Relaxed point defects in CaGa2O4 (P21/c)

Each is one defect in a periodic cell, named by the atoms that it adds and removes. Nearby atoms may have rearranged, and its site needn't be the most stable one. Unless it was free, the lattice is the bulk crystal's, which may come from another functional.

Pt in place of one Ga atom (Ca16Ga31O64Pt, charge +2, atomic moments summing to 0.9 μB), loosely relaxed in r2SCAN:
112
Lattice="7.9661 -8.8084 -0.0104 -7.9661 -8.8084 0.0104 -7.0842 0 -10.5406" pbc="T T T"
O -3.143 -9.738 -10.418
O -5.15 -8.078 -10.284
O -5.051 -14.001 -10.089
O -11.263 -10.173 -10.066
O -4.951 -5.226 -10.062
O -13.443 -8.149 -9.999
O -5.852 -11.053 -9.923
O -6.068 -2.306 -9.774
Ga -1.433 -9.516 -9.486
Ga -4.792 -9.701 -9.39
Ga -9.641 -9.626 -9.373
Ga -12.879 -9.768 -9.291
Ca -7.161 -15.596 -9.163
Ga -9.134 -12.654 -9.155
Ca -7.181 -6.901 -9.2
Ga -9.054 -3.873 -9.206
Ga -5.801 -12.679 -9.063
Ca -11.538 -6.747 -8.986
Ga -5.778 -3.948 -9.033
Ca -3.504 -6.749 -8.903
O -7.484 -13.296 -8.606
O -7.468 -4.625 -8.626
O -9.482 -8.01 -8.464
O -1.403 -7.99 -8.454
O -1.333 -11.004 -8.42
O -2.284 -13.756 -8.339
O -9.227 -11.025 -8.241
O -2.285 -4.975 -8.235
O -4.353 -9.315 -7.652
O -12.323 -9.368 -7.568
O -5.53 -15.438 -7.498
O -5.507 -6.694 -7.529
O -5.149 -12.389 -7.333
O -5.132 -3.659 -7.309
O -7.199 -9.117 -7.145
O 0.837 -9.12 -7.037
Ca -3.123 -11.097 -6.769
Ca -3.158 -2.325 -6.752
Ca 0.562 -11.38 -6.656
Ga -8.838 -8.322 -6.74
Ga -0.793 -8.321 -6.712
Ga 2.445 -8.292 -6.653
Ga -1.752 -14.158 -6.608
Ca -7.448 -11.399 -6.645
Ga -5.61 -8.337 -6.635
Ga -1.778 -5.39 -6.502
Ga -5.045 -14.013 -6.425
Ga -5.047 -5.286 -6.411
O -8.543 -6.648 -6.043
O -0.553 -6.648 -5.99
O -3.383 -14.638 -5.915
O -1.252 -12.553 -5.794
O -3.408 -5.87 -5.786
O -9.807 -9.46 -5.65
O -1.767 -9.51 -5.71
O -1.257 -3.768 -5.744
O -5.882 -13.834 -4.773
O 2.657 -8.098 -4.834
O -5.636 -8.047 -4.811
O -5.928 -5.023 -4.813
O -3.764 -11.727 -4.66
O 1.404 -10.98 -4.526
O -3.718 -2.84 -4.546
O -6.664 -10.935 -4.432
Ga -2.1 -12.373 -4.147
Ga -2.097 -3.638 -4.115
Ga -5.404 -12.216 -3.969
Ga -5.375 -3.46 -3.984
Ga -1.575 -9.332 -3.899
Ga 1.686 -9.299 -3.856
Ca 0.338 -6.273 -3.89
Ca -7.666 -6.215 -3.944
Ca -3.906 -15.277 -3.84
Ga -9.723 -9.424 -3.848
Ga -6.503 -9.242 -3.713
Ca -4.054 -6.516 -3.658
O 0.048 -8.55 -3.428
O -1.939 -13.999 -3.226
O -8.249 -8.467 -3.196
O -1.972 -5.241 -3.202
O -1.601 -10.989 -3.026
O -1.568 -2.236 -2.994
O -2.787 -8.327 -2.945
O 4.967 -8.405 -2.686
O -6.034 -6.625 -2.271
O -4.801 -4.025 -2.298
O -4.842 -12.668 -2.247
O 2.446 -6.747 -2.211
O 2.295 -9.715 -2.1
O -5.776 -9.587 -2.039
O 0.462 -4.471 -2.006
O 0.392 -12.884 -1.945
Ca 4.454 -11.124 -1.677
Ca -3.566 -10.86 -1.592
Ga -1.26 -13.606 -1.515
Ga -1.252 -4.99 -1.503
Ga -1.644 -16.669 -1.412
Ga 1.893 -13.799 -1.371
Ca 0.115 -10.63 -1.416
Ca 0.182 -2.116 -1.371
Ga 2.09 -5.076 -1.339
Pt 3.279 -8.233 -1.215
Ga -2.265 -7.881 -1.217
Ga -5.544 -7.985 -1.111
O -0.724 -15.233 -0.835
O -1.051 -6.606 -0.706
O -3.894 -7.306 -0.603
O 6.672 -9.381 -0.459
O -1.984 -3.628 -0.493
O -2.184 -12.46 -0.434
O -1.622 -9.439 -0.429
O 4.642 -7.153 -0.413

Mn in place of one Ga atom (Ca16Ga31MnO64, charge +4, atomic moments summing to 3.6 μB), relaxed in r2SCAN:
112
Lattice="7.9661 -8.8084 -0.0104 -7.9661 -8.8084 0.0104 -7.0842 0 -10.5406" pbc="T T T"
O -4.927 -13.96 -10.108
O -5.45 -8.147 -10.08
O -4.854 -5.061 -10.13
O -11.241 -10.098 -9.969
O -3.259 -10.124 -10.043
O -13.432 -8.151 -10.032
O -6.076 -11.06 -9.806
O -6.079 -2.239 -9.82
Ga -9.548 -9.582 -9.374
Ga -1.583 -9.602 -9.415
Ga -4.91 -9.746 -9.294
Ca -7.226 -15.74 -9.17
Ga -9.114 -12.691 -9.187
Ga -12.918 -9.737 -9.228
Ga -9.097 -3.9 -9.17
Ga -5.83 -12.733 -9.092
Ca -7.211 -6.957 -9.119
Ga -5.847 -3.904 -9.093
Ca -11.511 -6.737 -8.959
Ca -3.52 -6.695 -9.049
O -7.501 -13.434 -8.681
O -7.484 -4.677 -8.707
O -1.508 -7.992 -8.493
O -9.421 -7.991 -8.444
O -9.167 -11.039 -8.31
O -1.186 -11.039 -8.328
O -2.327 -13.731 -8.211
O -2.32 -4.911 -8.198
O -4.359 -9.415 -7.563
O -5.517 -15.426 -7.517
O -12.353 -9.353 -7.508
O -5.365 -6.646 -7.5
O -5.227 -3.581 -7.359
O -5.18 -12.411 -7.344
O 0.796 -9.018 -7.2
O -7.115 -9.028 -7.103
Ca -3.07 -11.177 -6.9
Ca -3.129 -2.355 -6.886
Ca -7.398 -11.311 -6.775
Ga -0.875 -8.347 -6.771
Ca 0.545 -11.292 -6.68
Ga -8.793 -8.332 -6.711
Ga -5.485 -8.3 -6.634
Ga 2.385 -8.266 -6.639
Ga -1.75 -14.188 -6.512
Ga -4.967 -14.025 -6.493
Ga -1.69 -5.308 -6.523
Ga -5.149 -5.175 -6.432
O -8.56 -6.679 -5.952
O -0.723 -6.724 -5.926
O -3.396 -14.624 -5.791
O -1.246 -12.552 -5.757
O -9.671 -9.62 -5.734
O -1.713 -9.61 -5.724
O -3.411 -5.444 -5.696
O -0.997 -3.804 -5.695
O -5.854 -13.713 -4.77
O -5.234 -8.102 -4.829
O 2.448 -7.944 -4.83
O -6.024 -5.059 -4.809
O -3.657 -3.344 -4.835
O -3.786 -11.883 -4.69
O 1.593 -10.914 -4.624
O -6.369 -11.001 -4.448
Ga -1.979 -12.422 -4.094
Ga -1.932 -3.667 -4.11
Mn -5.304 -12.264 -4.047
Ga -5.386 -3.511 -4.024
Ga -9.492 -9.387 -3.932
Ga -1.585 -9.328 -3.923
Ca 0.279 -6.391 -3.859
Ga 1.711 -9.284 -3.805
Ca -7.708 -6.325 -3.814
Ca -3.922 -15.383 -3.73
Ga -6.149 -9.222 -3.74
Ca -3.972 -6.433 -3.655
O -7.862 -8.667 -3.425
O 0.031 -8.654 -3.32
O -1.968 -14.008 -3.179
O -1.875 -5.258 -3.174
O -1.683 -10.98 -3.031
O -2.739 -8.253 -2.972
O 5.31 -8.28 -3.027
O -1.661 -2.208 -3.044
O -4.901 -12.593 -2.418
O 2.087 -6.55 -2.279
O -4.798 -3.892 -2.327
O -5.897 -6.591 -2.231
O 2.398 -9.593 -2.098
O -5.564 -9.605 -2.031
O 0.368 -12.954 -1.887
O 0.374 -4.135 -1.875
Ca 4.426 -10.917 -1.557
Ga -1.282 -13.69 -1.454
Ca -3.504 -10.813 -1.511
Ga 1.969 -13.734 -1.371
Ca 0.149 -10.646 -1.408
Ga 1.919 -4.955 -1.366
Ga -1.27 -4.895 -1.44
Ca 0.123 -1.849 -1.388
Ga -2.126 -7.863 -1.272
Ga 5.824 -7.868 -1.297
Ga 2.5 -7.995 -1.167
Ga -5.478 -7.99 -1.104
O -0.966 -15.367 -0.789
O -0.964 -6.564 -0.734
O 4.17 -7.412 -0.602
O -1.623 -9.467 -0.478
O 6.364 -9.446 -0.498
O -3.787 -7.482 -0.502
O -2.273 -12.521 -0.45
O -2.203 -3.691 -0.435

Mn in place of one Ga atom (Ca16Ga31MnO64, charge +2, atomic moments summing to 1.9 μB), loosely relaxed in r2SCAN:
112
Lattice="7.9661 -8.8084 -0.0104 -7.9661 -8.8084 0.0104 -7.0842 0 -10.5406" pbc="T T T"
O -4.955 -13.968 -10.11
O -5.443 -8.162 -10.101
O -4.907 -5.114 -10.127
O -3.249 -10.255 -10.015
O -13.418 -8.172 -10.04
O -11.222 -10.235 -9.946
O -6.088 -11.052 -9.812
O -6.077 -2.261 -9.787
Ga -9.577 -9.617 -9.367
Ga -1.613 -9.641 -9.406
Ga -12.862 -9.767 -9.261
Ga -4.878 -9.762 -9.329
Ca -7.217 -15.739 -9.168
Ga -9.114 -12.688 -9.174
Ca -7.203 -6.941 -9.169
Ga -9.084 -3.883 -9.172
Ga -5.839 -12.721 -9.101
Ga -5.822 -3.922 -9.058
Ca -11.505 -6.746 -8.992
Ca -3.527 -6.73 -9.009
O -7.494 -13.438 -8.681
O -7.482 -4.662 -8.675
O -9.412 -8.008 -8.452
O -1.491 -8.024 -8.487
O -9.127 -11.043 -8.285
O -1.151 -11.046 -8.292
O -2.323 -13.735 -8.236
O -2.306 -4.94 -8.228
O -4.345 -9.372 -7.594
O -5.503 -15.438 -7.516
O -12.331 -9.342 -7.533
O -5.479 -6.644 -7.537
O -5.181 -12.41 -7.344
O -5.168 -3.629 -7.334
O -7.116 -9.078 -7.056
O 0.811 -9.066 -7.137
Ca -3.071 -11.142 -6.915
Ga -0.85 -8.339 -6.756
Ca -3.12 -2.341 -6.841
Ca -7.444 -11.348 -6.737
Ca 0.585 -11.346 -6.674
Ga -8.778 -8.335 -6.717
Ga -5.496 -8.287 -6.654
Ga 2.405 -8.286 -6.644
Ga -1.754 -14.184 -6.535
Ga -4.966 -14.028 -6.498
Ga -1.751 -5.377 -6.512
Ga -5.023 -5.242 -6.413
O -8.564 -6.67 -5.968
O -0.566 -6.686 -6.002
O -3.392 -14.603 -5.781
O -1.251 -12.553 -5.761
O -3.383 -5.838 -5.804
O -9.659 -9.596 -5.717
O -1.768 -9.56 -5.722
O -1.118 -3.811 -5.714
O -5.842 -13.711 -4.767
O -5.268 -8.116 -4.84
O 2.529 -8.003 -4.835
O -5.927 -5.039 -4.801
O -3.782 -11.87 -4.681
O -3.695 -2.957 -4.718
O 1.437 -10.952 -4.537
O -6.371 -11.01 -4.44
Ga -1.97 -12.419 -4.092
Ga -2.065 -3.599 -4.131
Mn -5.296 -12.261 -4.033
Ga -5.333 -3.447 -4.032
Ga -9.498 -9.394 -3.908
Ga -1.588 -9.312 -3.92
Ca -7.657 -6.294 -3.856
Ca 0.237 -6.325 -3.859
Ga 1.691 -9.288 -3.817
Ca -3.914 -15.409 -3.722
Ga -6.176 -9.219 -3.736
Ca -3.977 -6.456 -3.695
O -7.875 -8.624 -3.448
O 0.024 -8.59 -3.383
O -1.965 -14.005 -3.175
O -1.936 -5.21 -3.202
O -1.676 -10.971 -3.036
O -2.755 -8.276 -2.953
O 5.287 -8.315 -2.983
O -1.559 -2.212 -3.015
O -4.903 -12.585 -2.4
O -5.942 -6.59 -2.255
O 2.067 -6.547 -2.315
O -4.802 -3.871 -2.303
O 2.378 -9.57 -2.099
O -5.571 -9.592 -2.031
O 0.368 -12.956 -1.883
O 0.375 -4.157 -1.916
Ca 4.427 -10.887 -1.586
Ca -3.503 -10.794 -1.494
Ga -1.292 -4.879 -1.48
Ga -1.272 -13.696 -1.445
Ga 1.98 -13.738 -1.384
Ca 0.139 -10.652 -1.402
Ga 1.908 -4.973 -1.368
Ga 5.79 -7.852 -1.253
Ca 0.103 -1.873 -1.342
Ga 2.521 -7.967 -1.178
Ga -2.183 -7.833 -1.242
Ga -5.458 -7.96 -1.114
O -0.972 -15.366 -0.767
O -0.966 -6.544 -0.775
O 4.153 -7.311 -0.615
O -1.635 -9.441 -0.469
O 6.355 -9.434 -0.475
O -3.811 -7.339 -0.546
O -2.228 -12.492 -0.448
O -2.141 -3.642 -0.439

Mn in place of one Ga atom (Ca16Ga31MnO64, atomic moments summing to 3.8 μB), loosely relaxed in r2SCAN:
112
Lattice="7.9661 -8.8084 -0.0104 -7.9661 -8.8084 0.0104 -7.0842 0 -10.5406" pbc="T T T"
O -4.915 -13.978 -10.095
O -11.246 -10.264 -10.065
O -13.438 -8.208 -10.102
O -5.466 -8.195 -10.067
O -4.89 -5.128 -10.124
O -3.277 -10.226 -10.024
O -6.11 -2.262 -9.78
O -6.09 -11.072 -9.745
Ga -9.616 -9.657 -9.431
Ga -1.636 -9.667 -9.385
Ga -12.855 -9.791 -9.304
Ga -4.889 -9.778 -9.269
Ga -9.085 -12.705 -9.177
Ca -7.239 -6.972 -9.154
Ca -7.201 -15.759 -9.15
Ga -5.8 -12.75 -9.064
Ga -9.099 -3.909 -9.144
Ga -5.824 -3.938 -9.087
Ca -11.517 -6.763 -9.01
Ca -3.542 -6.734 -9.018
O -7.471 -13.459 -8.658
O -7.478 -4.671 -8.679
O -9.497 -8.05 -8.492
O -1.492 -8.045 -8.481
O -9.16 -11.051 -8.305
O -1.213 -11.072 -8.262
O -2.287 -4.974 -8.256
O -2.295 -13.822 -8.24
O -12.303 -9.35 -7.587
O -5.481 -6.624 -7.551
O -5.455 -15.453 -7.508
O -4.36 -9.354 -7.543
O -5.158 -3.619 -7.359
O -5.157 -12.434 -7.331
O 0.84 -9.056 -7.157
O -7.157 -9.003 -7.202
Ga -8.834 -8.34 -6.767
Ga -0.825 -8.335 -6.753
Ca -3.107 -2.342 -6.825
Ca -7.397 -11.348 -6.735
Ca 0.546 -11.345 -6.657
Ca -3.145 -11.121 -6.708
Ga -5.551 -8.263 -6.652
Ga 2.45 -8.302 -6.646
Ga -1.828 -14.158 -6.482
Ga -1.757 -5.365 -6.524
Ga -5.127 -14.035 -6.374
Ga -5.027 -5.225 -6.428
O -8.637 -6.685 -5.991
O -0.569 -6.67 -6.036
O -3.389 -5.818 -5.802
O -1.192 -3.761 -5.768
O -3.46 -14.416 -5.665
O -1.254 -12.544 -5.743
O -9.693 -9.565 -5.711
O -1.691 -9.561 -5.707
O -6.085 -13.782 -4.804
O -6.372 -10.895 -4.761
O -5.425 -7.984 -4.843
O 2.618 -8.042 -4.84
O -5.938 -5.012 -4.824
O -3.697 -2.941 -4.704
O 1.472 -10.935 -4.562
O -3.657 -11.478 -4.43
Ga -2.035 -12.368 -4.072
Ga -2.053 -3.57 -4.135
Mn -5.309 -12.228 -4.014
Ga -5.332 -3.442 -4.027
Ga -1.533 -9.358 -3.891
Ga -9.524 -9.341 -3.9
Ga -6.22 -9.311 -3.851
Ca -7.627 -6.347 -3.918
Ca 0.268 -6.301 -3.892
Ga 1.725 -9.278 -3.812
Ca -3.974 -6.454 -3.695
Ca -3.991 -15.226 -3.605
O -7.889 -8.637 -3.403
O 0.066 -8.572 -3.406
O -1.843 -13.994 -3.199
O -1.885 -5.169 -3.194
O -1.479 -10.985 -2.972
O -2.71 -8.254 -2.997
O 5.271 -8.236 -2.991
O -1.582 -2.176 -3.012
O -4.631 -12.951 -2.404
O -5.942 -6.599 -2.261
O 1.958 -6.634 -2.263
O -4.765 -3.914 -2.317
O -5.583 -9.644 -2.114
O 2.386 -9.616 -2.087
O 0.431 -12.939 -1.79
O 0.445 -4.109 -1.827
Ca -3.521 -10.952 -1.637
Ca 4.43 -10.909 -1.57
Ga -1.22 -13.696 -1.458
Ga -1.224 -4.854 -1.464
Ga 2.019 -13.767 -1.369
Ga 2.021 -4.982 -1.4
Ca 0.114 -1.827 -1.363
Ca 0.165 -10.659 -1.349
Ga -2.187 -7.839 -1.263
Ga -5.455 -8.024 -1.179
Ga 2.49 -8.011 -1.152
Ga 5.767 -7.841 -1.245
O -1 -15.362 -0.718
O -1.006 -6.531 -0.747
O -3.832 -7.365 -0.588
O 4.121 -7.311 -0.617
O -1.611 -9.425 -0.481
O 6.318 -9.438 -0.47
O -2.156 -12.483 -0.445
O -2.146 -3.657 -0.419

Mn in place of one Ga atom (Ca16Ga31MnO64, charge -2, atomic moments summing to 4.1 μB), relaxed in r2SCAN:
112
Lattice="7.9661 -8.8084 -0.0104 -7.9661 -8.8084 0.0104 -7.0842 0 -10.5406" pbc="T T T"
O -4.915 -13.973 -10.107
O -5.005 -5.164 -10.113
O -11.209 -10.276 -9.962
O -3.271 -10.247 -10.015
O -13.412 -8.184 -10.049
O -5.463 -8.167 -9.935
O -6.085 -11.084 -9.791
O -6.098 -2.242 -9.781
Ga -9.561 -9.643 -9.382
Ga -1.633 -9.645 -9.416
Ga -12.843 -9.778 -9.27
Ga -4.898 -9.771 -9.274
Ca -7.212 -15.771 -9.158
Ga -9.079 -12.696 -9.167
Ca -7.164 -6.909 -9.164
Ga -9.108 -3.888 -9.162
Ga -5.815 -12.748 -9.074
Ca -3.572 -6.734 -9.097
Ga -5.833 -3.914 -9.072
Ca -11.507 -6.755 -8.97
O -7.476 -13.486 -8.678
O -7.494 -4.615 -8.612
O -9.434 -8.027 -8.46
O -1.506 -8.024 -8.502
O -9.097 -11.05 -8.27
O -1.184 -11.042 -8.289
O -2.317 -4.945 -8.26
O -2.318 -13.765 -8.225
O -5.481 -15.457 -7.53
O -4.34 -9.405 -7.527
O -12.303 -9.347 -7.546
O -5.464 -6.638 -7.51
O -5.154 -12.443 -7.346
O -5.146 -3.615 -7.35
O 0.824 -9.055 -7.196
O -7.113 -9.066 -7.097
Ca -3.103 -11.174 -6.823
Ga -0.847 -8.349 -6.776
Ca -3.091 -2.341 -6.831
Ca 0.556 -11.368 -6.705
Ga -8.774 -8.338 -6.73
Ca -7.378 -11.352 -6.632
Ga -5.497 -8.288 -6.629
Ga 2.424 -8.295 -6.642
Ga -1.772 -14.197 -6.496
Ga -1.761 -5.375 -6.539
Ga -5.026 -14.052 -6.409
Ga -5.016 -5.227 -6.413
O -0.57 -6.683 -6.057
O -8.535 -6.677 -5.985
O -3.4 -14.659 -5.768
O -3.376 -5.799 -5.775
O -1.181 -3.778 -5.761
O -1.19 -12.594 -5.744
O -9.667 -9.575 -5.706
O -1.72 -9.572 -5.722
O -5.961 -13.791 -4.837
O 2.556 -8.057 -4.831
O -5.343 -8.041 -4.813
O -5.92 -5.029 -4.804
O -3.699 -11.759 -4.705
O -3.695 -2.929 -4.713
O 1.444 -10.97 -4.637
O -6.515 -10.933 -4.518
Ga -2.061 -12.391 -4.114
Ga -2.058 -3.578 -4.133
Ga -5.335 -12.245 -4.012
Ga -5.337 -3.43 -4.031
Ga -9.511 -9.342 -3.892
Ga -1.572 -9.338 -3.908
Ca -7.652 -6.278 -3.867
Ca 0.318 -6.301 -3.93
Ga -6.237 -9.274 -3.79
Ga 1.694 -9.336 -3.817
Ca -3.98 -6.432 -3.679
Ca -4.011 -15.303 -3.625
O -7.905 -8.566 -3.39
O 0.038 -8.586 -3.412
O -1.902 -14.001 -3.193
O -1.893 -5.186 -3.204
O -1.597 -10.98 -3.006
O 5.243 -8.288 -2.979
O -2.736 -8.249 -2.97
O -1.582 -2.18 -3.012
O 1.973 -6.489 -2.381
O -4.788 -12.65 -2.285
O -5.93 -6.587 -2.255
O -4.725 -3.951 -2.344
O 2.323 -9.839 -2.155
O -5.588 -9.595 -2.053
O 0.427 -12.949 -1.892
O 0.387 -4.083 -1.823
Ca 4.397 -10.869 -1.602
Ga -1.229 -13.69 -1.467
Ca -3.53 -10.883 -1.547
Ga -1.256 -4.85 -1.47
Ga 2.019 -13.742 -1.38
Ca 0.154 -10.661 -1.386
Ga 1.979 -4.943 -1.399
Ca 0.124 -1.832 -1.379
Ga 5.776 -7.793 -1.251
Mn 2.471 -8.039 -1.214
Ga -2.181 -7.829 -1.243
Ga -5.459 -7.979 -1.137
O -0.896 -15.361 -0.779
O 4.196 -7.129 -0.658
O -1.015 -6.513 -0.722
O -1.618 -9.429 -0.472
O 6.341 -9.405 -0.483
O -3.82 -7.358 -0.542
O -2.127 -12.459 -0.441
O -2.175 -3.642 -0.429

Mn in place of one Ga atom (Ca16Ga31MnO64, charge -1, atomic moments summing to 4.6 μB), loosely relaxed in r2SCAN:
112
Lattice="7.9661 -8.8084 -0.0104 -7.9661 -8.8084 0.0104 -7.0842 0 -10.5406" pbc="T T T"
O -4.906 -13.958 -10.114
O -11.229 -10.244 -10.126
O -13.452 -8.216 -10.128
O -4.916 -5.136 -10.085
O -3.268 -10.276 -9.984
O -5.474 -8.195 -10.048
O -6.083 -11.092 -9.78
O -6.094 -2.275 -9.804
Ga -1.631 -9.653 -9.387
Ga -9.63 -9.649 -9.421
Ga -12.841 -9.793 -9.33
Ga -4.894 -9.792 -9.282
Ga -9.079 -12.694 -9.169
Ca -7.244 -6.962 -9.176
Ga -9.112 -3.911 -9.175
Ca -7.157 -15.802 -9.071
Ga -5.849 -3.932 -9.066
Ga -5.795 -12.761 -9.049
Ca -11.526 -6.797 -8.978
Ca -3.554 -6.739 -8.969
O -7.499 -4.684 -8.708
O -7.474 -13.443 -8.636
O -9.431 -8.041 -8.49
O -1.552 -8.039 -8.474
O -1.185 -11.077 -8.291
O -9.157 -11.041 -8.293
O -2.295 -4.955 -8.251
O -2.302 -13.804 -8.242
O -12.146 -9.37 -7.704
O -5.423 -15.353 -7.601
O -4.355 -9.343 -7.559
O -5.524 -6.634 -7.533
O -5.134 -12.385 -7.333
O 0.832 -9.033 -7.302
O -5.196 -3.617 -7.334
O -7.146 -9.076 -7.121
Ca -3.1 -11.129 -6.805
Ga -8.813 -8.352 -6.75
Ga -0.786 -8.351 -6.785
Ca -3.113 -2.336 -6.832
Ca -7.394 -11.375 -6.68
Ca 0.556 -11.246 -6.661
Ga -5.549 -8.279 -6.645
Mn 2.596 -8.323 -6.554
Ga -1.754 -14.179 -6.513
Ga -1.765 -5.377 -6.522
Ga -5.013 -14.031 -6.432
Ga -5.054 -5.231 -6.421
O -8.55 -6.691 -6.006
O -0.594 -6.689 -6.026
O -3.408 -5.849 -5.839
O -1.188 -3.78 -5.757
O -3.375 -14.541 -5.723
O -1.163 -12.59 -5.74
O -1.633 -9.592 -5.711
O -9.711 -9.549 -5.692
O -5.92 -13.783 -4.824
O -5.384 -8.033 -4.839
O -5.912 -5.015 -4.793
O -3.678 -11.673 -4.656
O -3.691 -2.945 -4.708
O -6.519 -10.929 -4.559
O 2.401 -7.869 -4.641
O 1.464 -10.912 -4.52
Ga -2.054 -12.406 -4.124
Ga -2.046 -3.569 -4.127
Ga -5.326 -12.219 -4.036
Ca 0.428 -6.388 -3.965
Ga -5.328 -3.423 -4.024
Ga -1.548 -9.371 -3.894
Ga -9.535 -9.321 -3.884
Ca -7.652 -6.266 -3.887
Ga -6.27 -9.272 -3.818
Ga 1.694 -9.267 -3.734
Ca -3.97 -6.472 -3.717
Ca -4.011 -15.248 -3.65
O -7.925 -8.55 -3.399
O 0.011 -8.616 -3.266
O -1.912 -14.005 -3.182
O -1.914 -5.183 -3.211
O -1.556 -11.016 -3.008
O -2.759 -8.306 -2.988
O 5.227 -8.252 -2.963
O -1.586 -2.163 -3.011
O -4.792 -12.688 -2.315
O -5.917 -6.576 -2.274
O -4.787 -3.856 -2.303
O 2.003 -6.548 -2.199
O -5.596 -9.6 -2.108
O 2.378 -9.598 -2.019
O 0.409 -12.979 -1.875
O 0.385 -4.096 -1.806
Ca -3.522 -10.89 -1.633
Ca 4.428 -10.883 -1.556
Ga -1.244 -13.7 -1.457
Ga -1.258 -4.881 -1.483
Ga 2.015 -13.745 -1.378
Ca 0.127 -10.681 -1.367
Ga 1.982 -4.895 -1.35
Ca 0.133 -1.824 -1.372
Ga -2.184 -7.855 -1.273
Ga -5.447 -7.995 -1.172
Ga 5.764 -7.831 -1.229
Ga 2.488 -7.968 -1.124
O -1.006 -6.548 -0.76
O -1.008 -15.353 -0.696
O -3.817 -7.356 -0.58
O -1.604 -9.428 -0.471
O 6.319 -9.441 -0.475
O 4.129 -7.343 -0.547
O -2.132 -12.459 -0.441
O -2.193 -3.684 -0.444

Mn in place of one Ga atom (Ca16Ga31MnO64, charge +1, atomic moments summing to 2.9 μB), relaxed in r2SCAN:
112
Lattice="7.9661 -8.8084 -0.0104 -7.9661 -8.8084 0.0104 -7.0842 0 -10.5406" pbc="T T T"
O -4.946 -13.986 -10.111
O -13.436 -8.199 -10.079
O -5.456 -8.184 -10.086
O -4.917 -5.141 -10.103
O -11.231 -10.255 -9.97
O -3.256 -10.258 -10.021
O -6.084 -11.072 -9.813
O -6.086 -2.265 -9.78
Ga -1.624 -9.65 -9.398
Ga -9.587 -9.629 -9.388
Ga -12.863 -9.774 -9.269
Ga -4.884 -9.781 -9.315
Ca -7.211 -15.744 -9.166
Ga -9.092 -12.69 -9.166
Ca -7.207 -6.947 -9.16
Ga -9.079 -3.891 -9.168
Ga -5.819 -12.737 -9.095
Ga -5.82 -3.929 -9.058
Ca -11.518 -6.751 -8.994
Ca -3.533 -6.743 -9
O -7.477 -13.448 -8.669
O -7.477 -4.662 -8.657
O -9.445 -8.017 -8.469
O -1.489 -8.035 -8.48
O -1.172 -11.055 -8.281
O -9.132 -11.041 -8.287
O -2.309 -13.763 -8.25
O -2.293 -4.959 -8.245
O -4.349 -9.368 -7.586
O -5.504 -15.429 -7.511
O -12.326 -9.328 -7.547
O -5.474 -6.637 -7.535
O -5.149 -12.412 -7.365
O -5.159 -3.62 -7.335
O 0.82 -9.068 -7.123
O -7.131 -9.041 -7.126
Ca -3.104 -11.144 -6.845
Ca -3.11 -2.327 -6.828
Ca 0.563 -11.353 -6.656
Ca -7.407 -11.347 -6.72
Ga -8.795 -8.325 -6.737
Ga -5.511 -8.285 -6.655
Ga -0.844 -8.34 -6.749
Ga 2.416 -8.273 -6.639
Ga -1.79 -14.177 -6.52
Ga -1.752 -5.369 -6.518
Ga -5.025 -14.009 -6.444
Ga -5.022 -5.234 -6.416
O -8.577 -6.661 -5.985
O -0.569 -6.679 -6.013
O -3.422 -14.586 -5.763
O -1.282 -12.547 -5.752
O -3.382 -5.825 -5.801
O -1.161 -3.778 -5.751
O -9.685 -9.56 -5.715
O -1.758 -9.555 -5.711
O -5.944 -13.671 -4.806
O -5.318 -8.082 -4.843
O 2.536 -7.987 -4.828
O -5.926 -5.023 -4.807
O -3.691 -2.937 -4.701
O -3.805 -11.813 -4.609
O -6.455 -10.954 -4.61
O 1.453 -10.943 -4.54
Ga -2.052 -12.417 -4.088
Ga -2.049 -3.577 -4.136
Ga -5.326 -3.441 -4.025
Mn -5.368 -12.224 -3.946
Ga -9.516 -9.355 -3.905
Ga -1.573 -9.322 -3.905
Ca -7.652 -6.292 -3.875
Ca 0.293 -6.312 -3.889
Ga -6.231 -9.274 -3.809
Ga 1.705 -9.28 -3.812
Ca -3.948 -15.306 -3.668
Ca -3.974 -6.46 -3.699
O -7.896 -8.594 -3.433
O 0.037 -8.587 -3.385
O -1.908 -14.017 -3.189
O -1.885 -5.185 -3.207
O -1.645 -10.981 -3.026
O -2.737 -8.255 -2.965
O 5.259 -8.277 -2.984
O -1.562 -2.184 -3.017
O -4.69 -12.799 -2.351
O -5.934 -6.602 -2.263
O 2.029 -6.588 -2.286
O -4.78 -3.893 -2.305
O -5.588 -9.638 -2.086
O 2.38 -9.596 -2.094
O 0.398 -12.96 -1.873
O 0.46 -4.133 -1.916
Ca 4.436 -10.9 -1.585
Ga -1.246 -13.698 -1.455
Ca -3.513 -10.874 -1.514
Ga -1.217 -4.861 -1.49
Ga 1.997 -13.759 -1.385
Ca 0.134 -10.667 -1.397
Ga 2.012 -4.973 -1.366
Ga 5.774 -7.845 -1.251
Ca 0.1 -1.856 -1.337
Ga -5.458 -8.007 -1.154
Ga 2.507 -7.992 -1.165
Ga -2.185 -7.829 -1.244
O -0.985 -15.365 -0.75
O -0.982 -6.53 -0.758
O -3.828 -7.371 -0.554
O 4.137 -7.317 -0.601
O -1.629 -9.435 -0.476
O 6.34 -9.429 -0.472
O -2.164 -12.478 -0.441
O -2.081 -3.629 -0.442
